Relaxed point defects in MgTiN2 (R-3m)

Each is one defect in a periodic cell, named by the atoms that it adds and removes. Nearby atoms may have rearranged, and its site needn't be the most stable one. Unless it was free, the lattice is the bulk crystal's, which may come from another functional.

Cr in place of one Ti atom (CrMg49N98Ti48, atomic moments summing to 1.8 μB), relaxed in r2SCAN:
196
Lattice="10.5363 -6.0831 -4.9792 0 12.1663 -4.9792 10.5363 6.0831 4.9792" pbc="T T T"
N 10.54 4.347 -8.613
N 9.034 6.955 -8.615
N 12.045 6.954 -8.614
Ti 10.54 2.611 -7.466
Ti 9.034 5.218 -7.468
Ti 12.045 5.217 -7.467
Ti 7.531 7.824 -7.465
Ti 10.541 7.826 -7.47
Ti 13.549 7.825 -7.466
N 10.537 0.871 -6.32
N 9.033 3.48 -6.319
N 12.044 3.48 -6.317
N 7.531 6.084 -6.321
N 10.539 6.086 -6.32
N 13.549 6.083 -6.32
N 6.026 8.691 -6.321
N 9.036 8.694 -6.323
N 12.045 8.694 -6.324
N 15.054 8.692 -6.322
Mg 9.034 -3.473 -4.978
Mg 7.528 -0.865 -4.977
Mg 10.54 -0.865 -4.978
Mg 6.019 1.74 -4.977
Mg 9.033 1.746 -4.976
Mg 12.045 1.745 -4.976
Mg 4.518 4.345 -4.979
Mg 7.53 4.348 -4.981
Mg 13.544 4.343 -4.98
Mg 16.555 4.347 -4.978
Mg 10.535 4.357 -4.976
Mg 3.015 6.952 -4.977
Mg 6.027 6.953 -4.978
Mg 9.047 6.951 -4.971
Mg 12.037 6.954 -4.973
Mg 15.053 6.955 -4.979
Mg 1.51 9.561 -4.976
Mg 4.521 9.559 -4.977
Mg 7.533 9.558 -4.977
Mg 10.54 9.566 -4.986
Mg 13.551 9.561 -4.982
Mg 16.559 9.56 -4.979
N 7.529 -2.603 -3.635
N 10.54 -2.603 -3.636
N 13.551 -2.605 -3.636
N 6.023 0.003 -3.635
N 9.035 0.009 -3.637
N 12.045 0.006 -3.637
N 15.057 0.002 -3.636
N 4.519 2.609 -3.636
N 7.532 2.614 -3.636
N 10.542 2.622 -3.635
N 13.552 2.608 -3.636
N 16.558 2.611 -3.635
N 3.016 5.215 -3.635
N 6.031 5.216 -3.638
N 9.057 5.225 -3.622
N 12.01 5.23 -3.62
N 15.033 5.221 -3.637
N 18.056 5.217 -3.634
N 1.51 7.823 -3.633
N 4.522 7.821 -3.634
N 7.536 7.815 -3.636
N 10.544 7.833 -3.642
N 13.548 7.822 -3.637
N 16.559 7.822 -3.634
N 19.57 7.823 -3.633
N 3.015 10.43 -3.634
N 6.029 10.426 -3.634
N 9.037 10.431 -3.637
N 12.045 10.427 -3.638
N 15.054 10.429 -3.636
N 18.064 10.43 -3.636
N 4.52 13.036 -3.635
N 7.53 13.038 -3.634
N 10.54 13.032 -3.633
N 13.549 13.036 -3.634
N 16.56 13.037 -3.635
Ti 6.028 -1.73 -2.488
Ti 9.035 -1.731 -2.489
Ti 12.045 -1.729 -2.49
Ti 15.052 -1.732 -2.491
Ti 4.524 0.873 -2.49
Ti 7.538 0.885 -2.486
Ti 10.534 0.882 -2.483
Ti 13.538 0.881 -2.493
Ti 16.559 0.866 -2.492
Ti 3.018 3.479 -2.489
Ti 6.034 3.483 -2.49
Ti 9.043 3.513 -2.482
Ti 12.017 3.497 -2.471
Ti 15.042 3.466 -2.49
Ti 18.059 3.476 -2.485
Ti 1.516 6.085 -2.488
Ti 4.532 6.085 -2.49
Ti 7.559 6.094 -2.497
Cr 10.58 6.098 -2.474
Ti 13.557 6.079 -2.493
Ti 16.569 6.085 -2.486
Ti 19.578 6.086 -2.488
Ti 3.02 8.69 -2.489
Ti 6.034 8.693 -2.482
Ti 9.064 8.674 -2.497
Ti 12.033 8.688 -2.512
Ti 15.047 8.696 -2.491
Ti 18.061 8.695 -2.49
Ti 4.519 11.3 -2.487
Ti 7.533 11.285 -2.487
Ti 10.535 11.306 -2.493
Ti 13.548 11.298 -2.485
Ti 16.559 11.3 -2.488
Ti 6.025 13.901 -2.49
Ti 9.028 13.907 -2.487
Ti 12.047 13.907 -2.485
Ti 15.057 13.907 -2.488
N 9.061 6.942 -1.358
N 12.001 6.932 -1.358
N 4.52 -0.867 -1.341
N 7.53 -0.867 -1.342
N 10.54 -0.864 -1.343
N 13.549 -0.868 -1.343
N 16.56 -0.866 -1.342
N 3.015 1.741 -1.342
N 6.027 1.741 -1.342
N 9.037 1.736 -1.338
N 12.042 1.738 -1.337
N 15.051 1.744 -1.343
N 18.064 1.74 -1.342
N 1.509 4.346 -1.344
N 4.524 4.347 -1.344
N 7.539 4.346 -1.341
N 10.547 4.339 -1.332
N 16.56 4.349 -1.343
N 19.57 4.348 -1.343
N 13.547 4.352 -1.342
N 3.016 6.953 -1.342
N 6.036 6.953 -1.341
N 15.036 6.951 -1.341
N 18.056 6.953 -1.342
N 10.539 9.546 -1.342
N 4.52 9.559 -1.342
N 7.529 9.56 -1.34
N 13.547 9.556 -1.343
N 16.559 9.56 -1.341
N 6.022 12.167 -1.341
N 9.037 12.162 -1.34
N 12.045 12.164 -1.34
N 15.056 12.166 -1.342
N 7.53 14.774 -1.341
N 10.54 14.774 -1.339
N 13.551 14.773 -1.34
Mg 0.004 0.002 0.002
Mg 3.015 0.002 0.002
Mg 6.026 0.001 0.002
Mg 9.033 0.001 0.002
Mg 12.046 0.001 0.002
Mg 15.053 0.003 0
Mg 18.064 0.003 0.001
Mg 1.509 2.61 0.001
Mg 4.521 2.609 0.001
Mg 7.532 2.609 0.001
Mg 10.538 2.605 0.008
Mg 13.547 2.609 0.004
Mg 16.559 2.61 0.002
Mg 3.016 5.216 0
Mg 6.03 5.216 -0.002
Mg 9.046 5.217 -0.005
Mg 12.037 5.214 0.002
Mg 15.052 5.216 0.001
Mg 4.521 7.821 0
Mg 7.53 7.824 0.001
Mg 10.535 7.815 0.004
Mg 13.544 7.822 0.002
Mg 9.031 10.425 0.001
Mg 12.043 10.424 -0.002
Mg 7.528 13.035 0.002
Mg 10.54 13.035 0.002
Mg 9.034 15.644 0.002
N 6.027 3.478 1.344
N 9.035 3.475 1.347
N 12.044 3.474 1.348
N 15.054 3.477 1.345
N 7.531 6.086 1.342
N 10.539 6.083 1.345
N 13.548 6.085 1.344
N 9.032 8.69 1.342
N 12.043 8.689 1.34
N 10.536 11.298 1.344
Ti 7.528 4.346 2.487
Ti 10.539 4.345 2.495
Ti 13.551 4.348 2.491
Ti 9.035 6.952 2.492
Ti 12.046 6.953 2.493
Ti 10.537 9.561 2.491
N 9.034 5.216 3.638
N 12.046 5.216 3.639
N 10.54 7.824 3.638

Cr in place of one Ti atom (CrMg49N98Ti48, charge +1, atomic moments summing to 1 μB), loosely relaxed in r2SCAN:
196
Lattice="10.5363 -6.0831 -4.9792 0 12.1663 -4.9792 10.5363 6.0831 4.9792" pbc="T T T"
N 10.541 4.353 -8.614
N 9.036 6.958 -8.613
N 12.046 6.96 -8.612
Ti 10.53 2.624 -7.464
Ti 9.046 5.229 -7.465
Ti 12.05 5.221 -7.464
Ti 7.535 7.819 -7.463
Ti 10.545 7.833 -7.465
Ti 13.548 7.833 -7.468
N 10.524 0.876 -6.32
N 9.035 3.482 -6.327
N 12.045 3.486 -6.317
N 7.53 6.089 -6.328
N 10.538 6.088 -6.319
N 13.551 6.088 -6.324
N 6.018 8.683 -6.32
N 9.038 8.694 -6.317
N 12.045 8.696 -6.324
N 15.058 8.699 -6.326
Mg 10.543 -6.075 -4.975
Mg 9.038 -3.468 -4.974
Mg 7.536 -0.861 -4.977
Mg 10.544 -0.857 -4.977
Mg 15.049 1.742 -4.979
Mg 9.028 1.751 -4.983
Mg 12.036 1.75 -4.978
Mg 7.514 4.343 -4.997
Mg 13.545 4.34 -4.994
Mg 16.551 4.349 -4.978
Mg 10.533 4.372 -4.965
Mg 9.051 6.941 -4.963
Mg 3.019 6.962 -4.977
Mg 6.028 6.95 -4.981
Mg 12.048 6.959 -4.964
Mg 15.067 6.966 -4.994
Mg 1.512 9.567 -4.974
Mg 4.525 9.566 -4.976
Mg 7.531 9.554 -4.975
Mg 10.528 9.566 -4.993
Mg 13.562 9.572 -4.994
Mg 16.561 9.566 -4.987
Mg 9.029 12.166 -4.977
N 8.994 5.195 -3.655
N 15.019 5.227 -3.658
N 12.034 10.4 -3.659
N 7.535 -2.593 -3.635
N 10.541 -2.598 -3.635
N 13.554 -2.6 -3.638
N 6.02 -0.002 -3.636
N 9.039 0.018 -3.637
N 12.051 0.009 -3.638
N 15.057 0.006 -3.637
N 4.52 2.613 -3.638
N 7.523 2.606 -3.642
N 10.543 2.631 -3.636
N 13.547 2.618 -3.637
N 16.552 2.617 -3.633
N 3.003 5.22 -3.637
N 6.012 5.217 -3.642
N 18.044 5.222 -3.638
N 12.003 5.263 -3.604
N 1.52 7.829 -3.635
N 4.531 7.826 -3.637
N 7.549 7.82 -3.636
N 10.559 7.773 -3.603
N 13.563 7.833 -3.632
N 16.57 7.826 -3.64
N 19.58 7.826 -3.638
N 3.017 10.436 -3.635
N 6.031 10.434 -3.636
N 9.037 10.43 -3.636
N 15.058 10.442 -3.64
N 18.06 10.431 -3.641
N 4.522 13.042 -3.637
N 7.528 13.043 -3.637
N 10.538 13.032 -3.634
N 13.541 13.023 -3.638
N 16.563 13.048 -3.637
Ti 12.056 8.826 -2.552
Ti 6.054 -1.694 -2.491
Ti 9.032 -1.728 -2.489
Ti 12.035 -1.722 -2.492
Ti 15.051 -1.734 -2.505
Ti 4.524 0.878 -2.49
Ti 7.548 0.917 -2.488
Ti 10.511 0.896 -2.48
Ti 13.522 0.865 -2.504
Ti 16.565 0.852 -2.497
Ti 15.06 3.42 -2.472
Ti 3.014 3.487 -2.49
Ti 6.027 3.487 -2.498
Ti 12.033 3.493 -2.48
Ti 18.061 3.476 -2.477
Ti 9.05 3.559 -2.526
Ti 13.669 6.038 -2.55
Ti 1.556 6.096 -2.492
Ti 4.567 6.088 -2.489
Ti 7.602 6.078 -2.521
Ti 16.643 6.096 -2.478
Ti 19.628 6.096 -2.496
Ti 3.011 8.693 -2.491
Ti 6.022 8.676 -2.479
Ti 9.041 8.682 -2.479
Ti 15.039 8.691 -2.507
Ti 18.057 8.711 -2.501
Ti 4.515 11.299 -2.491
Ti 7.508 11.287 -2.502
Ti 10.489 11.344 -2.472
Ti 16.567 11.295 -2.501
Ti 13.594 11.372 -2.477
Ti 6.021 13.906 -2.504
Ti 9.016 13.932 -2.497
Ti 12.039 13.914 -2.479
Ti 15.088 13.958 -2.495
Cr 10.742 6.2 -2.363
N 7.548 4.359 -1.351
N 10.552 4.389 -1.356
N 9.07 6.951 -1.355
N 4.519 -0.858 -1.345
N 7.523 -0.872 -1.341
N 10.539 -0.861 -1.345
N 13.546 -0.857 -1.348
N 16.563 -0.857 -1.347
N 3.015 1.744 -1.346
N 6.029 1.748 -1.345
N 9.038 1.736 -1.339
N 18.069 1.745 -1.342
N 12.04 1.753 -1.339
N 15.053 1.756 -1.342
N 1.516 4.349 -1.345
N 16.571 4.348 -1.346
N 4.528 4.352 -1.347
N 13.554 4.362 -1.344
N 19.58 4.352 -1.344
N 11.93 6.892 -1.337
N 3.003 6.958 -1.342
N 6.022 6.962 -1.341
N 15.02 6.953 -1.345
N 18.041 6.956 -1.341
N 13.53 9.538 -1.345
N 4.522 9.562 -1.345
N 7.534 9.559 -1.339
N 10.551 9.56 -1.344
N 16.562 9.566 -1.347
N 6.027 12.169 -1.348
N 9.044 12.163 -1.341
N 12.049 12.182 -1.346
N 15.042 12.153 -1.341
N 7.537 14.779 -1.346
N 10.542 14.782 -1.342
N 13.555 14.786 -1.344
Mg 3.015 0.009 0.001
Mg 6.025 0.008 -0.002
Mg 12.038 0 0.001
Mg 15.054 0.01 -0.004
Mg 18.066 0.009 0.001
Mg 1.512 2.613 0.001
Mg 4.522 2.614 -0.004
Mg 7.537 2.62 -0.01
Mg 10.535 2.607 0.006
Mg 13.543 2.606 0.006
Mg 16.569 2.615 0.004
Mg 3.019 5.219 -0.004
Mg 6.035 5.222 -0.011
Mg 9.05 5.229 -0.01
Mg 12.051 5.173 0.038
Mg 15.053 5.216 -0.006
Mg 7.522 7.828 0.006
Mg 13.558 7.832 0.008
Mg 16.548 7.825 -0.003
Mg 10.5 7.854 0.038
Mg 9.024 10.431 0.006
Mg 12.04 10.433 -0.006
Mg 15.047 10.425 -0.003
Mg 7.533 13.038 -0.004
Mg 10.547 13.047 0.005
Mg 9.038 15.649 0.001
N 6.028 3.485 1.338
N 9.036 3.479 1.339
N 12.042 3.476 1.346
N 15.051 3.469 1.345
N 7.528 6.092 1.34
N 10.542 6.09 1.342
N 13.546 6.09 1.335
N 9.028 8.697 1.347
N 12.044 8.691 1.334
N 10.525 11.305 1.345
Ti 7.528 4.351 2.483
Ti 10.543 4.356 2.504
Ti 13.555 4.35 2.507
Ti 9.038 6.96 2.504
Ti 12.05 6.963 2.483
Ti 10.536 9.57 2.507
N 9.036 5.222 3.637
N 12.046 5.219 3.638
N 10.54 7.829 3.638
